Relaxed structures: F-43m SiGe(110) on F-43m HoAuSn(110)

3 cells of SiGe(110) on 2 of HoAuSn(110), with [1-1-2] along [001]; the film is strained by −2.0% and −2.0% in the plane and +1.4% along its normal. The learned potential PET-MAD placed the film on the substrate, for up to three pairs of terminations. DFT then relaxed up to 6 Å on each side of the interface, with the rest of the substrate held and the rest of the film rigid, and the same atoms of each slab alone.

The interface (Au20Ge36H6Ho20Si36Sn20), relaxed in r2SCAN+rVV10:
138
Lattice="0 6.6378 0 -9.3873 0 0 0 0 60.48" pbc="T T F"
Sn -7.042 6.595 6.839
Sn -2.348 6.595 6.839
Au -4.695 1.532 7.022
Au -0.001 1.532 7.022
Ho -7.044 3.34 7.046
Ho -2.35 3.34 7.046
Ho -4.693 0.022 9.366
Ho 0 0.022 9.366
Sn -4.694 3.345 9.373
Sn 0 3.345 9.373
Au -7.04 5.004 9.397
Au -2.346 5.004 9.397
Sn -7.04 0 11.759
Sn -2.347 0 11.759
Au -4.694 1.659 11.759
Au 0 1.659 11.759
Ho -7.04 3.319 11.759
Ho -2.347 3.319 11.759
Ho -4.694 0 14.106
Ho 0 0 14.106
Sn -4.694 3.319 14.106
Sn 0 3.319 14.106
Au -7.04 4.978 14.106
Au -2.347 4.978 14.106
Sn -7.04 0 16.453
Sn -2.347 0 16.453
Au -4.694 1.659 16.453
Au 0 1.659 16.453
Ho -7.04 3.319 16.453
Ho -2.347 3.319 16.453
Ho -4.694 0 18.799
Ho 0 0 18.799
Sn -4.694 3.319 18.799
Sn 0 3.319 18.799
Au -7.04 4.978 18.799
Au -2.347 4.978 18.799
Sn -7.04 0 21.146
Sn -2.347 0 21.146
Au -4.694 1.659 21.146
Au 0 1.659 21.146
Ho -7.04 3.319 21.146
Ho -2.347 3.319 21.146
Ho -4.694 0 23.493
Ho 0 0 23.493
Sn -4.694 3.319 23.493
Sn 0 3.319 23.493
Au -7.04 4.978 23.493
Au -2.347 4.978 23.493
Sn -7.027 0.078 25.849
Au -0.003 1.657 25.817
Ho -7.022 3.363 25.805
Sn -2.352 6.613 25.831
Au -4.678 1.69 25.854
Ho -2.353 3.331 25.9
Sn -9.175 3.432 28.104
Au -6.973 5.133 28.076
Ho -4.488 0.036 28.213
Ho -0.289 0.202 28.324
Sn -4.894 3.33 28.256
Au -2.354 4.816 28.324
Ge -2.528 1.429 30.317
Si -4.938 1.757 30.488
Ge -5.982 6.11 30.547
Si -2.037 3.806 30.553
Si -8.324 6.098 30.646
Ge -9.077 3.818 30.762
Si -2 0.537 32.499
Ge -5.821 2.753 32.503
Ge -2.783 4.939 32.523
Si -5.126 5.026 32.509
Si -8.184 2.639 32.583
Ge -9.044 0.462 32.661
Si -5.09 1.648 34.507
Ge -2.741 1.607 34.504
Ge -8.99 3.803 34.519
Si -1.978 3.844 34.5
Ge -5.873 6.055 34.526
Si -8.223 6.024 34.571
Ge -8.999 0.5 36.498
Si -1.973 0.523 36.498
Si -8.231 2.736 36.498
Ge -5.87 2.713 36.498
Si -5.102 4.949 36.498
Ge -2.741 4.926 36.498
Si -5.102 1.63 38.481
Ge -2.741 1.607 38.482
Ge -8.999 3.819 38.482
Si -1.973 3.842 38.481
Ge -5.87 6.032 38.482
Si -8.231 6.055 38.481
Ge -8.999 0.5 40.465
Si -1.973 0.523 40.465
Si -8.231 2.736 40.465
Ge -5.87 2.713 40.465
Si -5.102 4.949 40.465
Ge -2.741 4.926 40.465
Si -5.102 1.63 42.448
Ge -2.741 1.607 42.448
Ge -8.999 3.819 42.448
Si -1.973 3.842 42.448
Ge -5.87 6.032 42.448
Si -8.231 6.055 42.448
Ge -8.999 0.5 44.432
Si -1.973 0.523 44.431
Si -8.231 2.736 44.431
Ge -5.87 2.713 44.432
Si -5.102 4.949 44.431
Ge -2.741 4.926 44.432
Si -5.102 1.63 46.415
Ge -2.741 1.607 46.415
Ge -8.999 3.819 46.415
Si -1.973 3.842 46.415
Ge -5.87 6.032 46.415
Si -8.231 6.055 46.415
Ge -8.995 0.501 48.393
Si -1.972 0.523 48.394
Si -8.23 2.735 48.394
Ge -5.866 2.713 48.393
Si -5.101 4.948 48.394
Ge -2.737 4.926 48.393
Si -5.101 1.631 50.377
Ge -2.735 1.605 50.375
Ge -8.993 3.817 50.375
Si -1.972 3.844 50.377
Ge -5.864 6.03 50.375
Si -8.23 6.056 50.377
Ge -9.005 0.51 52.337
Ge -5.876 2.722 52.337
Ge -2.747 4.935 52.337
Si -1.971 0.518 52.35
Si -8.229 2.73 52.35
Si -5.1 4.943 52.35
H -2.502 1.264 53.527
H -8.76 3.477 53.527
H -5.631 5.689 53.527
H -5.342 1.963 53.563
H -2.213 4.175 53.563
H -8.471 6.388 53.563

The strained slab of F-43m SiGe(110) alone (Ge36H6Si36), relaxed in r2SCAN+rVV10:
78
Lattice="0 6.6378 0 -9.3873 0 0 0 0 38.4" pbc="T T F"
Ge -2.578 1.456 7.533
Ge -8.836 3.668 7.532
Ge -5.707 5.881 7.533
Si -4.821 1.312 8.335
Si -1.691 3.525 8.335
Si -7.95 5.737 8.335
Si -1.979 0.621 9.771
Si -8.237 2.833 9.771
Si -5.108 5.046 9.771
Ge -8.991 0.573 9.863
Ge -5.862 2.786 9.863
Ge -2.733 4.998 9.863
Ge -2.72 1.655 11.812
Ge -8.978 3.867 11.812
Ge -5.849 6.08 11.812
Si -5.087 1.688 11.851
Si -1.957 3.901 11.851
Si -8.216 6.114 11.851
Ge -8.99 0.565 13.819
Si -1.964 0.589 13.819
Si -8.222 2.801 13.819
Ge -5.861 2.778 13.819
Si -5.093 5.014 13.819
Ge -2.732 4.99 13.819
Si -5.093 1.695 15.802
Ge -2.732 1.672 15.802
Ge -8.99 3.884 15.802
Si -1.964 3.907 15.802
Si -8.222 6.12 15.802
Ge -5.861 6.097 15.802
Ge -8.99 0.565 17.785
Si -1.964 0.589 17.785
Si -8.222 2.801 17.785
Ge -5.861 2.778 17.785
Si -5.093 5.014 17.785
Ge -2.732 4.99 17.785
Si -5.093 1.695 19.768
Ge -2.732 1.672 19.769
Ge -8.99 3.884 19.769
Si -1.964 3.907 19.768
Si -8.222 6.12 19.768
Ge -5.861 6.097 19.769
Ge -8.99 0.565 21.752
Si -1.964 0.589 21.752
Si -8.222 2.801 21.752
Ge -5.861 2.778 21.752
Si -5.093 5.014 21.752
Ge -2.732 4.99 21.752
Si -5.093 1.695 23.735
Ge -2.732 1.672 23.735
Ge -8.99 3.884 23.735
Si -1.964 3.907 23.735
Si -8.222 6.12 23.735
Ge -5.861 6.097 23.735
Ge -8.986 0.566 25.713
Si -1.963 0.588 25.715
Si -8.221 2.8 25.715
Ge -5.857 2.779 25.713
Si -5.092 5.013 25.715
Ge -2.728 4.991 25.713
Si -5.092 1.696 27.698
Ge -2.726 1.67 27.695
Ge -8.984 3.883 27.695
Si -1.963 3.909 27.698
Si -8.221 6.121 27.698
Ge -5.855 6.095 27.695
Ge -8.996 0.575 29.658
Si -1.962 0.583 29.671
Si -8.22 2.795 29.671
Ge -5.867 2.787 29.658
Si -5.091 5.008 29.671
Ge -2.738 5 29.658
H -2.493 1.329 30.848
H -8.751 3.542 30.848
H -5.622 5.755 30.848
H -5.333 2.028 30.883
H -2.204 4.24 30.883
H -8.462 6.453 30.883
